Relaxed structures: GaAs/Al0.3125Ga0.6875As0.8125P0.1875 on GaAs(001)

Each layer is strained to the substrate's lattice, and an alloy is one quasirandom cell.

A superlattice of the two layers (Al9As44Ga39P4), relaxed in r2SCAN:
96
Lattice="7.9917 0 0 0 7.9917 0 0 0 33.6961" pbc="T T T"
Ga 0.001 0.004 0.711
Ga 3.994 0.043 0.693
Ga 0.001 3.991 0.71
Ga 3.994 3.953 0.693
As 2.002 0.008 2.113
As 5.989 0.009 2.112
As 2.002 3.988 2.114
As 5.989 3.987 2.112
Ga 1.997 1.998 3.532
Ga 5.995 1.998 3.532
Ga 2.005 5.994 3.516
Ga 5.986 5.994 3.514
As 0 1.998 4.942
As 3.996 1.998 4.941
As 0 5.994 4.924
As 3.996 5.994 4.937
Ga 0 3.999 6.347
Ga 0 7.988 6.347
Ga 3.996 3.997 6.351
Ga 3.996 7.991 6.351
As 1.997 3.997 7.761
As 5.995 3.997 7.761
As 1.997 7.99 7.761
As 5.995 7.99 7.761
Ga 1.997 1.998 9.172
Ga 5.995 1.998 9.172
Ga 1.998 5.994 9.173
Ga 5.994 5.994 9.173
As 0 1.998 10.584
As 3.996 1.998 10.585
As 0 5.993 10.584
As 3.996 5.994 10.584
Ga 0 0 11.993
Ga 0 3.996 11.995
Ga 3.996 3.997 11.995
Ga 3.996 7.99 11.995
As 1.998 3.998 13.407
As 5.994 3.998 13.407
As 1.996 7.99 13.404
As 5.996 7.99 13.405
Ga 1.997 1.996 14.814
Ga 5.995 1.996 14.813
Ga 1.993 5.996 14.82
Ga 5.999 5.996 14.821
As 0 1.998 16.23
As 3.996 2 16.229
As 0.002 5.993 16.249
As 3.995 5.992 16.23
Al 7.99 0.009 17.648
Al 3.997 3.997 17.646
Ga 3.996 7.991 17.641
Al 7.991 3.986 17.653
As 2.001 0.009 19.059
As 5.991 0.013 19.062
As 2.003 3.987 19.059
As 5.99 3.983 19.061
Ga 2.042 1.997 20.495
Al 5.951 1.998 20.496
Ga 1.998 5.994 20.459
Ga 5.995 5.995 20.457
As 0.001 1.997 21.869
P 3.996 1.998 21.852
As 0.001 5.994 21.876
As 3.996 5.994 21.856
Ga 3.995 0.048 23.217
Ga 3.995 3.948 23.218
Ga 0.001 0.005 23.285
Ga 0.001 3.99 23.286
As 2.023 0.008 24.661
As 5.968 0.005 24.662
As 2.024 3.988 24.663
As 5.967 3.991 24.664
Ga 2.048 1.996 26.082
Ga 5.945 1.996 26.076
Ga 2.056 5.995 26.065
Al 5.939 5.996 26.071
As -0.001 1.999 27.439
P 3.997 1.997 27.443
As 0.001 5.992 27.433
P 3.996 5.996 27.44
Al 0 0.003 28.836
Ga 3.994 0 28.766
Al 0 3.992 28.843
Al 3.995 3.998 28.759
As 2.019 0.01 30.212
As 5.972 0.013 30.212
As 2.024 3.984 30.208
As 5.966 3.984 30.208
Ga 2.058 1.998 31.648
Al 5.931 2 31.645
Ga 2.012 5.993 31.602
Ga 5.98 5.994 31.601
P 3.995 1.998 33.025
As 7.989 1.996 32.993
As 0 5.994 32.998
As 3.996 5.993 33.023
